Relaxed structures from a DFT study of SiMe3(OMe) adsorbed on 4H-SiC(0001), with one OH on each top Si atom

They can include metastable forms and reference structures, such as a clean host or a free molecule. Learned potentials proposed many of the starting structures, and made any amorphous part.

A slab (C52H36O13Si49), relaxed in r2SCAN+rVV10 with the first 36 atoms held:
150
Lattice="10.6518 0 0 -5.3259 9.2248 0 0 0 32" pbc="T T F"
H 0 0 5
H 5.326 0 5
H 2.663 1.538 5
H 7.989 1.538 5
H 0 3.075 5
H 5.326 3.075 5
H -2.663 4.613 5
H 2.663 4.613 5
H 0 6.15 5
H 5.326 6.15 5
H -2.663 7.688 5
H 2.663 7.688 5
C 0 0 6.098
C 5.326 0 6.098
C 2.663 1.537 6.098
C 7.989 1.537 6.098
C 0 3.075 6.098
C 5.326 3.075 6.098
C -2.663 4.612 6.098
C 2.663 4.612 6.098
C 0 6.15 6.098
C 5.326 6.15 6.098
C -2.663 7.687 6.098
C 2.663 7.687 6.098
Si 3.551 0 6.729
Si 8.877 0 6.729
Si 0.888 1.537 6.729
Si 6.213 1.537 6.729
Si -1.775 3.075 6.729
Si 3.551 3.075 6.729
Si 0.888 4.612 6.729
Si 6.213 4.612 6.729
Si -1.775 6.15 6.729
Si 3.551 6.15 6.729
Si -4.438 7.687 6.729
Si 0.888 7.687 6.729
C 3.551 0.001 8.616
C 8.877 0.001 8.617
C 0.887 1.536 8.617
C 6.215 1.536 8.617
C -1.775 3.076 8.617
C 3.551 3.076 8.616
C 0.887 4.611 8.617
C 6.214 4.611 8.617
C -1.775 6.151 8.617
C 3.551 6.151 8.616
C -4.439 7.687 8.617
C 0.888 7.686 8.617
Si -0.001 0 9.248
Si 2.663 1.539 9.245
Si 7.99 1.539 9.248
Si -0.001 3.073 9.248
Si 5.326 3.073 9.245
Si -2.663 4.614 9.246
Si 2.663 4.614 9.245
Si 0 6.148 9.246
Si 5.326 6.149 9.245
Si -2.663 7.689 9.245
Si 2.663 7.688 9.246
Si 0 9.223 9.245
C 2.663 1.541 11.127
C 7.991 1.542 11.132
C 0 3.07 11.132
C 5.326 3.07 11.127
C -2.662 4.617 11.13
C 2.663 4.617 11.127
C 0 6.145 11.13
C 5.326 6.146 11.127
C -2.663 7.693 11.128
C 2.663 7.691 11.129
C 0 9.22 11.127
C 5.325 9.223 11.133
Si 1.775 0.007 11.764
Si 7.101 0.006 11.764
Si 4.438 1.531 11.761
Si 9.765 1.534 11.776
Si 1.776 3.08 11.763
Si 7.101 3.08 11.764
Si -0.887 4.605 11.767
Si 4.438 4.606 11.76
Si -3.551 6.157 11.761
Si 1.775 6.156 11.764
Si -0.888 7.681 11.762
Si 4.438 7.681 11.764
C 1.782 3.091 13.649
C 4.444 4.597 13.649
C 1.781 0.018 13.655
C 7.106 0.015 13.652
C -0.882 1.527 13.677
C 4.444 1.52 13.652
C 7.105 3.091 13.654
C -0.883 4.598 13.662
C -3.546 6.169 13.651
C 1.781 6.166 13.657
C -0.883 7.672 13.654
C 4.443 7.671 13.655
Si 2.675 1.56 14.261
Si 7.995 1.556 14.278
Si 0.017 3.066 14.287
Si 5.335 3.056 14.258
Si -2.654 4.631 14.255
Si 2.677 4.63 14.26
Si 0.012 6.135 14.265
Si 5.338 6.13 14.26
Si -2.652 7.708 14.26
Si 2.675 7.708 14.263
Si -5.313 9.206 14.267
Si 0.013 9.207 14.262
O 2.766 1.643 15.912
O 8.045 1.608 15.92
O 5.421 2.983 15.909
O 0.23 3.053 15.913
O -2.572 4.715 15.906
O 2.802 4.712 15.909
O 5.44 6.041 15.912
O 0.117 6.081 15.915
O -2.557 7.784 15.912
O 2.781 7.791 15.914
O -5.207 9.095 15.915
O 0.105 9.134 15.913
H 7.252 2.005 16.312
H 1.986 2.078 16.295
H 4.62 2.603 16.307
H 1.987 5.026 16.33
H 7.271 5.097 16.285
H 4.641 5.659 16.309
H -0.691 5.761 16.341
H -3.354 8.171 16.309
H 1.989 8.181 16.316
H 4.638 8.719 16.304
H -0.692 8.754 16.315
H -0.491 3.111 16.571
H -0.234 1.266 17.863
H 6.536 3.779 18.031
H -2.062 6.147 17.959
O -1.048 3.081 18.331
H 8.823 1.165 18.621
C -0.873 1.698 18.631
H -0.524 5.964 18.815
C -1.604 5.81 18.891
C 6.855 3.637 19.066
H 6.641 2.598 19.335
Si -1.994 4.041 19.313
H -0.398 1.571 19.608
H 6.228 4.269 19.7
H -1.972 6.465 19.686
C -1.529 3.712 21.094
H -0.461 3.867 21.263
H 8.876 2.695 21.407
H -2.07 4.394 21.755

A slab (C52H36O13Si49), relaxed in r2SCAN+rVV10 with the first 36 atoms held:
150
Lattice="10.6518 0 0 -5.3259 9.2248 0 0 0 32" pbc="T T F"
H 0 0 5
H 5.326 0 5
H 2.663 1.538 5
H 7.989 1.538 5
H 0 3.075 5
H 5.326 3.075 5
H -2.663 4.613 5
H 2.663 4.613 5
H 0 6.15 5
H 5.326 6.15 5
H -2.663 7.688 5
H 2.663 7.688 5
C 0 0 6.098
C 5.326 0 6.098
C 2.663 1.537 6.098
C 7.989 1.537 6.098
C 0 3.075 6.098
C 5.326 3.075 6.098
C -2.663 4.612 6.098
C 2.663 4.612 6.098
C 0 6.15 6.098
C 5.326 6.15 6.098
C -2.663 7.687 6.098
C 2.663 7.687 6.098
Si 3.551 0 6.729
Si 8.877 0 6.729
Si 0.888 1.537 6.729
Si 6.213 1.537 6.729
Si -1.775 3.075 6.729
Si 3.551 3.075 6.729
Si 0.888 4.612 6.729
Si 6.213 4.612 6.729
Si -1.775 6.15 6.729
Si 3.551 6.15 6.729
Si -4.438 7.687 6.729
Si 0.888 7.687 6.729
C 3.551 0.002 8.617
C 8.877 0.001 8.617
C 0.888 1.536 8.617
C 6.214 1.536 8.616
C -1.774 3.076 8.617
C 3.55 3.076 8.617
C 0.888 4.611 8.617
C 6.214 4.611 8.616
C -1.775 6.152 8.617
C 3.551 6.15 8.617
C -4.438 7.686 8.617
C 0.888 7.686 8.616
Si 2.663 1.539 9.248
Si 7.989 1.539 9.245
Si 0.001 3.073 9.247
Si 5.326 3.074 9.245
Si -2.663 4.614 9.244
Si 2.663 4.613 9.248
Si 0.001 6.149 9.246
Si 5.326 6.148 9.246
Si -2.663 7.69 9.246
Si 2.663 7.688 9.246
Si -5.325 9.223 9.247
Si 0 9.223 9.245
C 2.663 1.542 11.131
C 7.989 1.542 11.127
C 0.001 3.07 11.131
C 5.326 3.071 11.128
C -2.663 4.617 11.126
C 2.663 4.615 11.133
C 0.001 6.146 11.129
C 5.325 6.145 11.129
C -2.664 7.693 11.13
C 2.664 7.691 11.129
C 0.001 9.22 11.127
C 5.327 9.22 11.13
Si 1.776 0.008 11.769
Si 7.102 0.006 11.761
Si 4.439 1.531 11.763
Si 9.764 1.53 11.763
Si 1.776 3.08 11.772
Si 7.102 3.082 11.761
Si -0.888 4.607 11.761
Si 4.438 4.605 11.765
Si -3.551 6.156 11.762
Si 1.776 6.155 11.766
Si -0.888 7.682 11.762
Si 4.439 7.681 11.765
C -0.883 4.598 13.649
C 1.781 0.019 13.664
C 7.108 0.015 13.652
C 4.445 1.521 13.65
C 9.768 1.518 13.654
C 1.781 3.089 13.669
C 7.108 3.092 13.651
C 4.444 4.594 13.657
C -3.546 6.165 13.652
C 1.781 6.166 13.66
C -0.883 7.672 13.653
C 4.444 7.669 13.657
Si 2.68 1.557 14.284
Si 7.999 1.556 14.258
Si 0.008 3.056 14.263
Si 5.34 3.053 14.262
Si -2.65 4.631 14.26
Si 2.676 4.631 14.272
Si 0.01 6.131 14.261
Si 5.338 6.129 14.264
Si -2.651 7.704 14.26
Si 2.676 7.707 14.265
Si -5.314 9.206 14.267
Si 0.013 9.207 14.259
O 2.881 1.603 15.913
O 8.088 1.634 15.91
O 0.064 2.988 15.907
O 5.446 2.972 15.911
O -2.554 4.706 15.911
O 2.795 4.714 15.919
O 5.44 6.05 15.915
O 0.098 6.062 15.911
O -2.559 7.76 15.912
O 2.778 7.791 15.915
O -5.219 9.123 15.918
O 0.127 9.119 15.909
H 7.285 2.01 16.306
H -0.743 2.608 16.288
H 4.647 2.582 16.307
H 1.998 5.061 16.348
H 7.294 5.073 16.312
H -0.713 5.712 16.312
H 4.643 5.666 16.315
H -3.374 8.102 16.312
H 1.977 8.162 16.318
H -0.674 8.753 16.313
H 4.628 8.753 16.316
H 2.163 1.825 16.534
H 0.399 4.304 17.854
H 2.989 0.077 18.063
H 9.308 1.644 18.173
O 1.775 1.668 18.46
H -3.997 8.859 18.511
C 2.154 0.325 18.718
C 0.692 4.219 18.901
H 1.694 4.64 19.011
C 9.636 1.656 19.214
Si 0.663 2.441 19.43
H 0.005 4.821 19.501
H 9.638 0.621 19.567
H 2.474 0.193 19.757
H 8.879 2.191 19.794
C 1.186 2.277 21.217
H 2.209 2.63 21.365
H 1.128 1.248 21.578
H 0.534 2.879 21.855

A slab (C52H36O13Si49), relaxed in r2SCAN+rVV10 with the first 36 atoms held:
150
Lattice="10.6518 0 0 -5.3259 9.2248 0 0 0 32" pbc="T T F"
H 0 0 5
H 5.326 0 5
H 2.663 1.538 5
H 7.989 1.538 5
H 0 3.075 5
H 5.326 3.075 5
H -2.663 4.613 5
H 2.663 4.613 5
H 0 6.15 5
H 5.326 6.15 5
H -2.663 7.688 5
H 2.663 7.688 5
C 0 0 6.098
C 5.326 0 6.098
C 2.663 1.537 6.098
C 7.989 1.537 6.098
C 0 3.075 6.098
C 5.326 3.075 6.098
C -2.663 4.612 6.098
C 2.663 4.612 6.098
C 0 6.15 6.098
C 5.326 6.15 6.098
C -2.663 7.687 6.098
C 2.663 7.687 6.098
Si 3.551 0 6.729
Si 8.877 0 6.729
Si 0.888 1.537 6.729
Si 6.213 1.537 6.729
Si -1.775 3.075 6.729
Si 3.551 3.075 6.729
Si 0.888 4.612 6.729
Si 6.213 4.612 6.729
Si -1.775 6.15 6.729
Si 3.551 6.15 6.729
Si -4.438 7.687 6.729
Si 0.888 7.687 6.729
C 3.551 0.001 8.617
C 8.877 0.001 8.617
C 0.888 1.536 8.617
C 6.213 1.537 8.617
C -1.775 3.076 8.617
C 3.551 3.076 8.617
C 0.888 4.612 8.617
C 6.213 4.612 8.617
C -1.775 6.151 8.616
C 3.551 6.151 8.617
C -4.438 7.686 8.617
C 0.888 7.687 8.617
Si 2.663 1.54 9.246
Si 7.988 1.539 9.245
Si 0 3.074 9.245
Si 5.326 3.074 9.247
Si -2.663 4.614 9.246
Si 2.664 4.614 9.247
Si 0 6.149 9.246
Si 5.326 6.149 9.248
Si -2.663 7.689 9.245
Si 2.663 7.689 9.247
Si 0 9.223 9.246
Si 5.326 9.223 9.246
C 2.663 1.543 11.128
C 7.988 1.542 11.129
C 0.001 3.072 11.128
C 5.326 3.071 11.131
C -2.663 4.617 11.13
C 2.664 4.617 11.13
C 0 6.146 11.129
C 5.325 6.147 11.132
C -2.662 7.691 11.127
C 2.663 7.692 11.131
C 0 9.221 11.13
C 5.326 9.22 11.129
Si 1.777 0.006 11.761
Si 7.101 0.006 11.765
Si 4.438 1.532 11.765
Si 9.764 1.532 11.76
Si 1.776 3.082 11.764
Si 7.101 3.082 11.765
Si -0.888 4.607 11.763
Si 4.439 4.607 11.767
Si -3.551 6.157 11.764
Si 1.776 6.156 11.765
Si -0.887 7.681 11.764
Si 4.438 7.682 11.769
C 1.783 0.016 13.649
C 9.769 1.524 13.648
C 7.106 0.017 13.656
C 4.443 1.523 13.657
C 1.781 3.093 13.657
C 7.107 3.092 13.658
C -0.883 4.598 13.654
C 4.444 4.598 13.66
C -3.545 6.168 13.656
C 1.781 6.167 13.654
C -0.882 7.671 13.656
C 4.443 7.675 13.665
Si 2.674 1.556 14.265
Si 8.002 1.556 14.258
Si 0.011 3.057 14.26
Si 5.338 3.057 14.269
Si -2.651 4.633 14.263
Si 2.675 4.634 14.267
Si 0.013 6.131 14.264
Si 5.339 6.135 14.271
Si -2.651 7.708 14.262
Si 2.673 7.707 14.275
Si -5.312 9.214 14.26
Si 0.011 9.207 14.265
O 2.78 1.639 15.915
O 8.134 1.617 15.906
O 0.1 2.984 15.91
O 5.444 2.976 15.917
O -2.551 4.715 15.913
O 2.771 4.713 15.917
O 0.109 6.052 15.914
O 5.456 6.057 15.919
O -2.556 7.793 15.913
O 2.747 7.764 15.919
O 0.106 9.13 15.915
O -5.134 9.194 15.895
H 1.968 1.983 16.32
H 7.338 1.951 16.348
H -0.676 2.56 16.31
H 4.64 2.621 16.327
H 1.988 5.122 16.318
H 7.298 5.08 16.318
H -0.689 5.674 16.317
H 4.644 5.735 16.34
H 1.944 8.127 16.323
H -3.355 8.18 16.307
H -0.695 8.76 16.316
H 4.73 9.188 16.457
H -1.936 3.352 17.974
H 1.127 3.514 18.158
H 1.724 0.256 18.348
H 5.903 8.125 18.368
O -0.281 0.737 18.648
C -4.505 9.085 18.827
H 7.835 2.23 19.018
C 8.661 2.945 18.985
C 1.069 3.234 19.212
Si -0.407 2.138 19.533
H 2.007 2.743 19.485
H 8.411 3.772 19.655
H 1.004 4.154 19.799
H -4.293 8.914 19.888
C -0.493 1.722 21.352
H 9.335 1.035 21.561
H 0.428 1.263 21.718
H -0.658 2.627 21.943

A slab (C52H36O13Si49), relaxed in r2SCAN+rVV10 with the first 36 atoms held:
150
Lattice="10.6518 0 0 -5.3259 9.2248 0 0 0 32" pbc="T T F"
H 0 0 5
H 5.326 0 5
H 2.663 1.538 5
H 7.989 1.538 5
H 0 3.075 5
H 5.326 3.075 5
H -2.663 4.613 5
H 2.663 4.613 5
H 0 6.15 5
H 5.326 6.15 5
H -2.663 7.688 5
H 2.663 7.688 5
C 0 0 6.098
C 5.326 0 6.098
C 2.663 1.537 6.098
C 7.989 1.537 6.098
C 0 3.075 6.098
C 5.326 3.075 6.098
C -2.663 4.612 6.098
C 2.663 4.612 6.098
C 0 6.15 6.098
C 5.326 6.15 6.098
C -2.663 7.687 6.098
C 2.663 7.687 6.098
Si 3.551 0 6.729
Si 8.877 0 6.729
Si 0.888 1.537 6.729
Si 6.213 1.537 6.729
Si -1.775 3.075 6.729
Si 3.551 3.075 6.729
Si 0.888 4.612 6.729
Si 6.213 4.612 6.729
Si -1.775 6.15 6.729
Si 3.551 6.15 6.729
Si -4.438 7.687 6.729
Si 0.888 7.687 6.729
C 3.551 0 8.617
C 8.877 0.002 8.617
C 0.888 1.536 8.616
C 6.213 1.536 8.617
C -1.775 3.076 8.617
C 3.551 3.076 8.617
C 0.888 4.611 8.617
C 6.214 4.611 8.617
C -1.775 6.151 8.617
C 3.551 6.151 8.617
C -4.438 7.686 8.617
C 0.888 7.686 8.616
Si 2.663 1.538 9.245
Si 7.989 1.54 9.246
Si 0 3.073 9.246
Si 5.327 3.073 9.247
Si -2.663 4.614 9.247
Si 2.664 4.614 9.245
Si 0 6.148 9.245
Si 5.327 6.148 9.248
Si -2.663 7.688 9.248
Si 2.663 7.689 9.245
Si -5.325 9.223 9.245
Si 0 9.223 9.245
C 2.663 1.541 11.128
C 7.988 1.542 11.13
C 0 3.07 11.129
C 5.327 3.07 11.131
C -2.663 4.617 11.131
C 2.664 4.617 11.128
C 0.001 6.146 11.128
C 5.327 6.145 11.132
C -2.664 7.69 11.132
C 2.663 7.692 11.128
C 0 9.22 11.128
C 5.326 9.221 11.128
Si 1.775 0.006 11.764
Si 7.101 0.006 11.764
Si 4.439 1.53 11.762
Si 9.764 1.531 11.764
Si 1.777 3.081 11.761
Si 7.102 3.082 11.768
Si -0.887 4.606 11.764
Si 4.438 4.606 11.765
Si -3.55 6.154 11.772
Si 1.776 6.156 11.762
Si -0.887 7.681 11.763
Si 4.438 7.682 11.762
C 4.443 7.673 13.649
C 1.78 0.015 13.656
C 7.106 0.016 13.656
C 4.444 1.518 13.652
C 9.768 1.52 13.655
C 1.783 3.091 13.651
C 7.107 3.091 13.662
C -0.881 4.596 13.651
C 4.444 4.595 13.658
C -3.544 6.162 13.67
C 1.782 6.166 13.654
C -0.882 7.67 13.655
Si 2.676 1.556 14.262
Si 8 1.555 14.269
Si 0.015 3.055 14.257
Si 5.337 3.053 14.261
Si -2.647 4.625 14.284
Si 2.675 4.63 14.263
Si 0.013 6.129 14.26
Si 5.335 6.134 14.268
Si -2.65 7.705 14.267
Si 2.676 7.707 14.261
Si -5.315 9.205 14.264
Si 0.012 9.204 14.263
O 2.783 1.638 15.911
O 8.103 1.617 15.92
O 0.137 2.958 15.904
O 5.432 2.958 15.909
O -2.448 4.659 15.914
O 2.762 4.71 15.916
O 0.1 6.047 15.913
O 5.391 6.09 15.912
O -2.536 7.793 15.914
O 2.771 7.78 15.913
O -5.218 9.126 15.913
O 0.11 9.127 15.913
H 1.983 2.009 16.316
H 7.307 1.981 16.339
H 4.645 2.543 16.298
H -0.662 2.592 16.316
H 1.955 5.079 16.31
H -0.709 5.659 16.287
H 4.566 5.76 16.3
H -3.349 8.117 16.331
H 1.974 8.162 16.313
H 4.637 8.742 16.312
H -0.691 8.757 16.317
H 7.461 4.674 16.547
H 4.918 4.302 17.924
H -0.647 4.131 17.979
H -1.882 6.931 18.178
O 6.901 4.448 18.382
C 5.545 4.743 18.696
H 5.369 5.824 18.719
H -1.319 2.795 18.914
C -1.053 3.854 18.952
C -2.159 6.707 19.211
Si -2.521 4.892 19.419
H -3.027 7.323 19.46
H -0.253 3.971 19.688
H 5.267 4.316 19.664
H -1.337 7.022 19.859
C 7.614 4.532 21.178
H 7.312 3.489 21.301
H 6.785 5.164 21.506
H -2.202 4.716 21.857
